Relaxed point defects in MgTa2N4 (R-3)

Each is one defect in a periodic cell, named by the atoms that it adds and removes. Nearby atoms may have rearranged, and its site needn't be the most stable one. Unless it was free, the lattice is the bulk crystal's, which may come from another functional.

Ga in place of one Mg atom (GaMg11N48Ta24, charge -1), loosely relaxed in r2SCAN:
84
Lattice="7.4416 -4.2964 6.7586 -7.4416 -4.2964 6.7586 0 -8.5929 -6.7586" pbc="T T T"
Ta -1.741 -11.065 -2.531
Ta 2.998 -8.881 -2.522
N -2.439 -7.372 -2.451
Ta -1.278 -5.845 -2.535
N 0.161 -11.301 -2.44
N 2.308 -7.08 -2.423
Ta 1.317 -11.317 -0.86
N -2.3 -10.097 -0.923
N -0.172 -5.837 -0.921
N 2.48 -9.759 -0.812
Ta -3.029 -8.32 -0.846
Ta 1.73 -6.1 -0.831
N 5.018 -11.628 0.739
N -5.118 -11.372 0.735
Ta -4.39 -13.16 0.826
N -2.463 -12.921 0.833
N 0.346 -11.308 0.837
Ta 6.171 -10.094 0.842
N 4.927 -8.581 0.844
N -2.492 -7.507 0.841
N 2.198 -7.047 0.84
N 0.131 -2.763 0.752
Ta -1.775 -2.496 0.844
Mg -1.725 -11.005 0.854
Ga 2.972 -8.854 0.851
Mg -1.225 -5.849 0.859
N -2.532 -4.275 0.85
N -0.156 -14.416 2.446
N 5.137 -5.807 2.444
N -4.97 -13.927 2.5
N 2.457 -12.883 2.54
Mg 4.483 -12.573 2.516
Ta 1.288 -11.342 2.548
Mg -5.674 -10.481 2.535
N 7.138 -10.187 2.528
N 2.464 -9.779 2.501
N -4.965 -8.553 2.527
Ta -3.052 -8.297 2.534
Ta 1.768 -6.1 2.523
N 2.517 -4.31 2.544
Mg 1.226 -2.702 2.529
N -2.178 -1.609 2.528
N -2.336 -10.083 2.623
N -0.137 -5.831 2.629
N 0.108 -11.316 4.111
N -2.457 -7.323 4.12
N 2.331 -7.107 4.1
N 2.174 -15.561 4.224
Mg -1.213 -14.443 4.23
N -2.538 -12.881 4.22
Ta -1.802 -11.088 4.211
Ta 3.015 -8.918 4.207
N 4.94 -8.66 4.214
Mg 5.659 -6.734 4.232
Ta -1.271 -5.802 4.217
Mg -4.48 -4.605 4.241
N -2.448 -4.268 4.224
Ta 1.773 -14.674 5.914
N 2.507 -12.886 5.91
Mg 1.203 -11.29 5.888
N -2.176 -10.201 5.917
N 2.469 -9.635 5.942
N -5 -8.603 5.909
Mg -2.975 -8.269 5.901
Ta -6.183 -7.075 5.914
Mg 1.774 -6.175 5.886
N -0.299 -5.901 5.905
N 2.503 -4.246 5.905
Ta 4.418 -4.009 5.912
N -0.139 -14.406 6.014
N 5.123 -5.798 6.011
N -5.003 -5.558 6.008
Ta -1.763 -11.076 7.6
Ta 3.004 -8.845 7.624
Ta -1.271 -5.833 7.596
N 0.136 -11.349 7.682
N -2.449 -7.352 7.692
N 2.286 -7.061 7.699
N 2.429 -9.823 9.228
Ta 1.263 -11.35 9.289
Ta -3.025 -8.319 9.292
Ta 1.746 -6.08 9.298
N 0.29 -11.288 10.974
N -2.466 -7.515 10.979

Ga in place of one Mg atom (GaMg23N96Ta48, charge +1), relaxed in r2SCAN:
168
Lattice="-7.4416 12.8893 0 7.4416 12.8893 0 0 8.5929 -13.5173" pbc="T T T"
N 4.988 22.761 -12.776
N -5.108 22.97 -12.774
N 0.133 31.617 -12.771
Ta -1.264 11.386 -12.674
N -2.441 12.92 -12.672
Ta -1.738 14.71 -12.678
Ta 3.028 16.916 -12.69
N 4.928 17.209 -12.68
Ta 5.667 18.997 -12.672
Ta -1.277 19.943 -12.673
Ta -4.39 21.186 -12.661
N -2.477 21.448 -12.668
N 0.313 23.091 -12.674
Mg -1.755 23.374 -12.662
Mg 2.972 25.464 -12.659
N -2.488 26.866 -12.675
N 2.182 27.397 -12.674
Mg -1.204 28.513 -12.657
N 0.166 14.447 -12.589
N -2.46 18.43 -12.581
N 2.305 18.692 -12.582
N -2.293 15.683 -11.075
N 2.469 15.954 -11.084
N -0.155 19.934 -11.073
Mg 1.761 11.011 -11.003
N -0.307 11.287 -10.976
N 2.48 12.934 -10.982
Ta 1.284 14.44 -10.986
N -4.919 17.172 -10.979
Ta -3.019 17.461 -10.98
Mg -6.227 18.756 -10.99
Ta 1.748 19.668 -10.98
N 5.271 19.876 -10.975
N 2.448 21.46 -10.982
Mg 4.475 21.807 -10.995
Ta 1.271 22.995 -10.979
Ta -3.046 26.081 -10.98
Ta 1.785 28.273 -10.977
N -4.94 20.407 -10.945
N -2.326 24.292 -10.877
N 2.456 24.512 -10.875
N -0.122 28.547 -10.875
N 0.122 23.024 -9.396
N -2.455 27.056 -9.396
N 2.335 27.275 -9.393
Ta -1.273 11.344 -9.287
N -2.475 12.845 -9.284
N 0.313 14.491 -9.294
Mg -1.757 14.77 -9.288
Mg 2.98 16.87 -9.284
N 5.012 17.223 -9.291
N -2.494 18.28 -9.284
N 2.176 18.8 -9.288
Ta 5.71 19.014 -9.287
Mg -1.206 19.921 -9.284
Ta -4.411 21.221 -9.266
N -2.521 21.508 -9.28
Ta -1.778 23.3 -9.295
Ta 3.047 25.485 -9.291
Ta -1.263 28.569 -9.294
N 2.31 10.108 -9.208
N -7.253 18.784 -9.178
N 4.983 22.724 -9.2
N -0.139 11.32 -7.684
N 5.135 19.979 -7.693
Ta 1.758 11.061 -7.605
N 2.449 12.845 -7.594
Mg 4.473 13.218 -7.616
Ta 1.269 14.392 -7.602
Mg -5.676 15.316 -7.616
N -4.964 17.257 -7.597
Ta -3.039 17.477 -7.6
Ta -6.157 18.757 -7.575
Ta 1.772 19.678 -7.596
N -4.982 20.329 -7.57
N 2.506 21.465 -7.599
Ta 4.409 21.759 -7.602
Mg 1.197 23.05 -7.611
N -2.183 24.173 -7.592
N 2.475 24.703 -7.595
N -0.303 28.482 -7.6
N -2.333 15.691 -7.508
N 2.461 15.903 -7.505
N -0.142 19.952 -7.49
N 0.127 14.423 -6.023
N -2.433 18.444 -6.014
N 2.322 18.673 -6.018
N 0.281 5.879 -5.916
N -2.493 9.677 -5.913
N 2.229 10.138 -5.912
Mg -1.213 11.322 -5.901
Ta -4.425 12.627 -5.911
N -2.52 12.906 -5.912
Ta -1.782 14.691 -5.921
Ta 6.168 15.648 -5.912
Ta 3.044 16.885 -5.919
N 4.959 17.143 -5.915
Mg 5.654 19.072 -5.902
Ta -1.28 19.97 -5.917
Ga -4.455 21.217 -5.904
N -2.541 21.487 -5.912
Ta -1.773 23.293 -5.913
N 4.987 14.129 -5.821
N -5.136 14.416 -5.82
N 0.113 22.986 -5.827
Ta 1.278 5.835 -4.252
N 2.463 7.41 -4.25
N -5.007 11.652 -4.319
N 7.293 15.648 -4.313
N -2.303 24.27 -4.319
Ta -3.056 8.896 -4.22
Ta 1.792 11.074 -4.216
N 2.509 12.86 -4.239
Ta 4.416 13.166 -4.227
Mg 1.206 14.458 -4.239
Ta -5.688 15.394 -4.224
N -2.177 15.568 -4.226
N 2.494 16.101 -4.221
N -4.989 17.2 -4.232
Mg -2.952 17.497 -4.232
Mg 1.757 19.596 -4.237
N -0.317 19.884 -4.23
N 2.467 21.525 -4.223
Ta 1.262 23.02 -4.227
N -2.335 7.109 -4.122
N -0.109 11.335 -4.128
N 0.161 5.88 -2.667
Ta 3.055 8.312 -2.567
N -2.455 9.869 -2.64
N 2.343 10.097 -2.632
Ta -1.764 6.116 -2.546
Ta -1.262 11.379 -2.542
Mg -4.478 12.572 -2.524
N -2.447 12.906 -2.539
N 4.956 13.973 -2.543
N -5.257 14.513 -2.543
Ta -1.745 14.699 -2.536
Mg 6.24 15.622 -2.521
Ta 3.037 16.921 -2.537
N 4.943 17.218 -2.539
N -2.469 18.443 -2.45
Ta -1.281 19.95 -2.535
N -2.483 21.462 -2.547
N 0.309 23.086 -2.532
Mg -1.753 23.386 -2.516
N 0.158 14.435 -2.447
N 2.303 18.697 -2.446
Mg 1.216 5.868 -0.864
N -2.167 6.987 -0.853
N 2.5 7.521 -0.885
Mg -2.966 8.916 -0.857
N -2.298 15.682 -0.939
N 2.467 15.954 -0.939
N -0.161 19.936 -0.939
Mg 1.761 11.014 -0.846
N -0.308 11.285 -0.847
N 2.481 12.935 -0.847
Ta 4.397 13.193 -0.841
Ta 1.282 14.441 -0.847
Ta -5.656 15.381 -0.841
N -4.922 17.17 -0.845
Ta -3.021 17.461 -0.847
Ta 1.746 19.671 -0.846
N 2.449 21.462 -0.844
Ta 1.272 22.996 -0.837
N -0.12 2.764 -0.739
N 5.116 11.407 -0.736
N -4.981 11.623 -0.731

Ga in place of one Mg atom (GaMg23N96Ta48, atomic moments summing to 0.7 μB), loosely relaxed in r2SCAN:
168
Lattice="-7.4416 12.8893 0 7.4416 12.8893 0 0 8.5929 -13.5173" pbc="T T T"
N 4.989 22.754 -12.776
N -5.109 22.974 -12.773
N 0.13 31.61 -12.771
Ta -1.262 11.379 -12.673
N -2.445 12.91 -12.67
Ta -1.741 14.702 -12.674
Ta 3.027 16.92 -12.671
N 4.93 17.202 -12.672
Ta 5.664 18.991 -12.674
Ta -1.273 19.937 -12.673
Ta -4.389 21.187 -12.677
N -2.471 21.441 -12.675
N 0.31 23.088 -12.672
Mg -1.759 23.368 -12.66
Mg 2.97 25.458 -12.656
N -2.481 26.857 -12.672
N 2.18 27.39 -12.67
Mg -1.204 28.508 -12.655
N 0.162 14.439 -12.588
N -2.456 18.422 -12.582
N 2.301 18.699 -12.583
N -2.298 15.677 -11.073
N 2.463 15.945 -11.07
N -0.154 19.932 -11.071
Mg 1.763 10.998 -10.988
N -0.306 11.281 -10.976
N 2.48 12.925 -10.981
Ta 1.282 14.431 -10.984
N -4.923 17.173 -10.98
Ta -3.021 17.456 -10.982
Mg -6.226 18.764 -10.989
Ta 1.75 19.668 -10.98
N 5.273 19.872 -10.981
N -4.952 20.417 -10.979
N 2.451 21.461 -10.98
Mg 4.478 21.8 -10.994
Ta 1.267 22.989 -10.976
Ta -3.046 26.074 -10.978
Ta 1.785 28.273 -10.978
N -2.329 24.285 -10.876
N 2.454 24.507 -10.873
N -0.121 28.545 -10.875
N 0.119 23.013 -9.395
N -2.452 27.05 -9.396
N 2.334 27.273 -9.393
Ta -1.276 11.343 -9.286
N -2.478 12.845 -9.287
N 0.309 14.491 -9.294
Mg -1.757 14.769 -9.285
Mg 2.976 16.867 -9.281
N 5.004 17.214 -9.29
N -2.48 18.267 -9.29
N 2.177 18.797 -9.288
Ta 5.708 19.006 -9.288
Mg -1.204 19.917 -9.282
Ta -4.427 21.201 -9.271
N -2.524 21.492 -9.282
Ta -1.788 23.281 -9.297
Ta 3.046 25.484 -9.291
Ta -1.265 28.568 -9.294
N 2.308 10.101 -9.19
N -7.265 18.767 -9.189
N 4.982 22.718 -9.2
N -0.155 11.328 -7.682
N 5.142 19.975 -7.688
Ta 1.746 11.066 -7.591
N 2.448 12.856 -7.597
Mg 4.473 13.21 -7.615
Ta 1.273 14.395 -7.603
Mg -5.674 15.314 -7.615
N -4.948 17.243 -7.602
Ta -3.03 17.474 -7.601
Ta -6.137 18.753 -7.596
Ta 1.779 19.676 -7.596
N -4.969 20.318 -7.562
N 2.511 21.464 -7.599
Ta 4.415 21.752 -7.601
Mg 1.198 23.046 -7.613
N -2.178 24.164 -7.595
N 2.474 24.7 -7.597
N -0.301 28.475 -7.602
N -2.326 15.686 -7.502
N 2.463 15.91 -7.5
N -0.134 19.952 -7.492
N 0.131 14.418 -6.019
N -2.428 18.444 -6.015
N 2.326 18.673 -6.016
N 0.316 5.875 -5.919
N -2.49 9.673 -5.912
N 2.218 10.127 -5.909
Mg -1.214 11.321 -5.898
Ta -4.425 12.626 -5.913
N -2.522 12.903 -5.912
Ta -1.775 14.685 -5.918
Ta 6.17 15.646 -5.914
Ta 3.051 16.887 -5.916
N 4.967 17.145 -5.912
Mg 5.688 19.068 -5.902
Ta -1.272 19.968 -5.915
Ga -4.458 21.209 -5.895
N -2.521 21.488 -5.906
Ta -1.763 23.293 -5.913
N 4.989 14.128 -5.823
N -5.137 14.412 -5.821
N 0.13 22.997 -5.824
N -4.999 11.651 -4.318
N 7.291 15.642 -4.312
N -2.298 24.266 -4.317
Ta 1.289 5.829 -4.234
N 2.472 7.395 -4.24
Ta -3.053 8.887 -4.221
Ta 1.78 11.075 -4.226
N 2.518 12.861 -4.224
Ta 4.419 13.162 -4.226
Mg 1.212 14.45 -4.237
Ta -5.69 15.388 -4.221
N -2.173 15.566 -4.225
N 2.49 16.102 -4.221
N -4.982 17.185 -4.227
Mg -2.952 17.496 -4.235
Mg 1.758 19.593 -4.235
N -0.313 19.881 -4.226
N 2.469 21.52 -4.224
Ta 1.268 23.02 -4.222
N -2.329 7.104 -4.126
N -0.123 11.342 -4.125
N 0.146 5.866 -2.655
Ta 3.044 8.29 -2.553
N -2.457 9.862 -2.64
N 2.342 10.087 -2.645
Ta -1.77 6.108 -2.545
Ta -1.267 11.375 -2.539
Mg -4.477 12.572 -2.527
N -2.448 12.907 -2.539
N 4.959 13.97 -2.538
N -5.258 14.509 -2.538
Ta -1.743 14.696 -2.535
Mg 6.239 15.621 -2.522
Ta 3.032 16.917 -2.534
N 4.934 17.208 -2.535
Ta -1.279 19.937 -2.529
N -2.484 21.438 -2.542
N 0.303 23.082 -2.533
Mg -1.765 23.365 -2.519
N 0.16 14.434 -2.445
N -2.458 18.423 -2.445
N 2.301 18.694 -2.443
Mg 1.215 5.872 -0.863
Mg -2.965 8.909 -0.857
Mg 1.765 11.002 -0.86
N -2.298 15.675 -0.937
N 2.462 15.949 -0.934
N -0.157 19.93 -0.933
N -2.168 6.98 -0.847
N 2.489 7.525 -0.849
N -0.305 11.28 -0.848
N 2.48 12.929 -0.845
Ta 4.397 13.187 -0.841
Ta 1.281 14.433 -0.844
Ta -5.657 15.381 -0.838
N -4.925 17.17 -0.842
Ta -3.024 17.454 -0.841
Ta 1.748 19.668 -0.841
N 2.45 21.458 -0.844
Ta 1.269 22.991 -0.837
N -0.123 2.763 -0.74
N 5.114 11.4 -0.74
N -4.987 11.617 -0.746

Ga in place of one Mg atom (GaMg11N48Ta24, charge +1), loosely relaxed in HSE06:
84
Lattice="7.4416 -4.2964 6.7586 -7.4416 -4.2964 6.7586 0 -8.5929 -6.7586" pbc="T T T"
Ta -1.721 -11.074 -2.531
Ta 3.045 -8.848 -2.515
Ta -1.288 -5.847 -2.532
N 0.192 -11.296 -2.416
N -2.302 -10.098 -0.951
Ta 1.743 -6.131 -0.851
N -0.15 -5.877 -0.942
Ta 1.293 -11.311 -0.821
N 2.471 -9.745 -0.825
Ta -3.034 -8.329 -0.847
N 5.007 -11.632 0.733
N -5.119 -11.418 0.729
N 0.132 -2.764 0.732
N -2.485 -12.942 0.84
N 0.304 -11.297 0.84
Ta 6.157 -10.112 0.841
N 4.907 -8.588 0.843
N -2.5 -7.533 0.841
N 2.213 -7.048 0.844
N -2.524 -4.276 0.838
Ta -1.771 -2.499 0.843
Ta -4.394 -13.195 0.851
Mg -1.781 -11.006 0.853
Ga 2.986 -8.86 0.855
Mg -1.219 -5.874 0.858
N 2.441 -12.886 2.529
Mg 4.488 -12.587 2.524
Ta 1.283 -11.353 2.505
Mg -5.695 -10.483 2.511
N 7.102 -10.211 2.532
N 2.467 -9.781 2.519
N -4.975 -8.55 2.541
Ta -3.059 -8.299 2.535
Ta 1.786 -6.117 2.541
N 2.519 -4.341 2.524
Mg 1.219 -2.731 2.524
N -2.151 -1.628 2.539
N -4.929 -13.959 2.571
N -2.333 -10.078 2.647
N -0.109 -5.855 2.641
N 0.156 -11.305 4.083
N -2.461 -7.32 4.107
N 2.344 -7.097 4.117
N 2.157 -15.561 4.217
Mg -1.205 -14.465 4.23
N -2.505 -12.849 4.229
Ta -1.755 -11.067 4.213
Ta 3.054 -8.876 4.201
N 4.958 -8.632 4.217
N -7.111 -6.989 4.226
Mg 5.698 -6.702 4.237
Ta -1.267 -5.819 4.217
Mg -4.466 -4.615 4.228
N -2.419 -4.27 4.214
N 4.947 -3.231 4.222
N 4.965 -11.638 4.319
N -5.134 -11.383 4.316
Ta 1.768 -14.703 5.917
N 2.511 -12.922 5.921
Mg 1.206 -11.326 5.899
N -2.152 -10.212 5.915
N 2.487 -9.651 5.883
N -5.005 -8.648 5.928
Mg -2.97 -8.276 5.899
Ta -6.164 -7.093 5.918
Mg 1.758 -6.163 5.908
N -0.323 -5.915 5.909
N 2.483 -4.219 5.919
Ta 4.405 -4.012 5.915
N -0.138 -14.427 6.035
N 5.113 -5.791 6.026
N -4.977 -5.585 6.03
Ta -1.758 -11.084 7.599
Ta 3.018 -8.854 7.587
Ta -1.282 -5.847 7.598
N 0.121 -11.393 7.695
N -2.46 -7.358 7.703
N 2.302 -7.078 7.702
N -2.291 -10.102 9.186
N 2.441 -9.833 9.172
N -0.154 -5.844 9.189
Ta 1.273 -11.349 9.288
Ta -3.022 -8.329 9.29
Ta 1.742 -6.096 9.291

Ga in place of one Mg atom (GaMg11N48Ta24, atomic moments summing to 0.6 μB), loosely relaxed in HSE06:
84
Lattice="7.4416 -4.2964 6.7586 -7.4416 -4.2964 6.7586 0 -8.5929 -6.7586" pbc="T T T"
Ta -1.717 -11.074 -2.521
Ta 3.034 -8.845 -2.539
Ta -1.296 -5.861 -2.543
N 0.191 -11.301 -2.405
N -2.303 -10.101 -0.937
N 2.483 -9.757 -0.868
Ta 1.737 -6.112 -0.864
N -0.157 -5.866 -0.948
Ta 1.304 -11.316 -0.809
Ta -3.039 -8.333 -0.843
N 5.009 -11.643 0.727
N -5.123 -11.417 0.729
N 0.141 -2.763 0.74
Ta -4.388 -13.19 0.842
N -2.474 -12.936 0.835
Ta 6.154 -10.116 0.83
Ga 3.002 -8.832 0.794
N 4.934 -8.578 0.797
N -2.499 -7.527 0.838
N 2.21 -7.025 0.817
Mg -1.219 -5.869 0.85
N 0.348 -11.274 0.86
Mg -1.735 -11.005 0.864
N -2.506 -4.269 0.857
Ta -1.763 -2.498 0.85
N 2.491 -9.735 2.396
N -4.935 -13.965 2.546
Mg 4.485 -12.589 2.521
Mg -5.698 -10.473 2.503
N 7.101 -10.211 2.518
N -4.974 -8.544 2.539
Ta -3.059 -8.293 2.533
Ta 1.775 -6.146 2.539
Mg 1.228 -2.75 2.535
N -2.142 -1.625 2.548
N 2.448 -12.874 2.561
Ta 1.332 -11.303 2.562
N -2.335 -10.068 2.638
N -0.121 -5.856 2.632
N 2.522 -4.364 2.565
N 0.118 -11.293 4.104
N -2.46 -7.319 4.111
N 2.296 -7.161 4.096
N 2.168 -15.553 4.222
Mg -1.219 -14.458 4.228
N -2.52 -12.85 4.219
Ta -1.77 -11.059 4.215
Ta 3.004 -8.975 4.179
N 4.927 -8.681 4.199
N -7.131 -7.004 4.226
Mg 5.661 -6.759 4.236
Ta -1.262 -5.822 4.217
Mg -4.462 -4.603 4.24
N -2.413 -4.271 4.225
N 4.948 -3.237 4.225
N 4.975 -11.664 4.318
N -5.144 -11.374 4.304
Ta 1.766 -14.697 5.919
N 2.504 -12.918 5.935
Mg 1.234 -11.273 5.88
N -2.163 -10.197 5.925
N -5.008 -8.627 5.918
Mg -2.974 -8.268 5.904
Ta -6.173 -7.083 5.914
Mg 1.768 -6.198 5.893
N -0.321 -5.928 5.913
N 2.487 -4.24 5.93
Ta 4.403 -4.028 5.914
N -0.142 -14.445 6.025
N 2.483 -9.614 5.97
N 5.115 -5.808 6.023
N -4.984 -5.575 6.024
Ta -1.746 -11.074 7.594
Ta 3.025 -8.833 7.632
Ta -1.281 -5.852 7.603
N 0.135 -11.367 7.687
N -2.472 -7.354 7.711
N 2.311 -7.051 7.72
N -2.285 -10.11 9.196
N 2.432 -9.827 9.218
N -0.161 -5.851 9.196
Ta 1.268 -11.341 9.29
Ta -3.024 -8.342 9.299
Ta 1.742 -6.075 9.302

Ga in place of one Mg atom (GaMg11N48Ta24, charge -1), loosely relaxed in HSE06:
84
Lattice="7.4416 -4.2964 6.7586 -7.4416 -4.2964 6.7586 0 -8.5929 -6.7586" pbc="T T T"
Ta -1.733 -11.067 -2.529
Ta 2.993 -8.877 -2.519
Ta -1.286 -5.852 -2.535
N 0.162 -11.297 -2.434
N -2.438 -7.377 -2.444
N 2.303 -7.08 -2.416
Ta 1.326 -11.304 -0.864
N -2.299 -10.097 -0.93
N -0.173 -5.845 -0.931
N 2.479 -9.746 -0.808
Ta -3.029 -8.327 -0.847
Ta 1.723 -6.1 -0.829
N 5.023 -11.632 0.732
N -5.123 -11.376 0.725
N 0.132 -2.759 0.744
Ta -4.394 -13.157 0.825
N -2.468 -12.93 0.829
N 0.368 -11.303 0.835
Ta 6.166 -10.099 0.842
N 4.934 -8.58 0.843
N -2.494 -7.526 0.839
N 2.194 -7.036 0.841
N -2.535 -4.266 0.849
Ta -1.768 -2.495 0.845
Mg -1.714 -11.01 0.852
Ga 2.976 -8.842 0.851
Mg -1.229 -5.853 0.858
N -0.159 -14.419 2.437
N 5.141 -5.807 2.438
N -4.966 -13.909 2.499
N 2.447 -12.881 2.542
Mg 4.483 -12.581 2.515
Mg -5.681 -10.479 2.533
N 7.119 -10.195 2.529
N 2.465 -9.767 2.497
N -4.962 -8.545 2.53
Ta -3.049 -8.301 2.533
Ta 1.762 -6.102 2.522
N 2.523 -4.321 2.546
Mg 1.235 -2.698 2.53
N -2.164 -1.621 2.53
Ta 1.296 -11.329 2.553
N -2.333 -10.081 2.629
N -0.138 -5.838 2.638
N 0.108 -11.308 4.103
N -2.454 -7.327 4.112
N 2.326 -7.112 4.091
N 2.158 -15.548 4.222
Mg -1.221 -14.444 4.228
N -2.546 -12.87 4.218
Ta -1.795 -11.086 4.211
Ta 3.004 -8.922 4.21
N 4.929 -8.674 4.213
Mg 5.663 -6.743 4.232
Ta -1.274 -5.81 4.219
Mg -4.479 -4.596 4.241
N -2.437 -4.269 4.222
Ta 1.763 -14.675 5.913
N 2.51 -12.896 5.914
Mg 1.211 -11.284 5.886
N -2.16 -10.213 5.92
N -5.011 -8.604 5.911
Mg -2.976 -8.277 5.902
Ta -6.18 -7.071 5.913
Mg 1.77 -6.169 5.886
N -0.315 -5.909 5.906
N 2.509 -4.234 5.906
Ta 4.423 -4.014 5.911
N -0.142 -14.411 6.021
N 2.471 -9.615 5.952
N 5.126 -5.798 6.018
N -5.005 -5.557 6.014
Ta -1.755 -11.077 7.602
Ta 3.002 -8.835 7.631
Ta -1.277 -5.838 7.596
N 0.137 -11.349 7.688
N -2.448 -7.355 7.699
N 2.285 -7.057 7.707
N 2.425 -9.82 9.223
Ta 1.267 -11.345 9.288
Ta -3.023 -8.325 9.291
Ta 1.738 -6.075 9.296
N 0.306 -11.285 10.973
N -2.468 -7.532 10.978
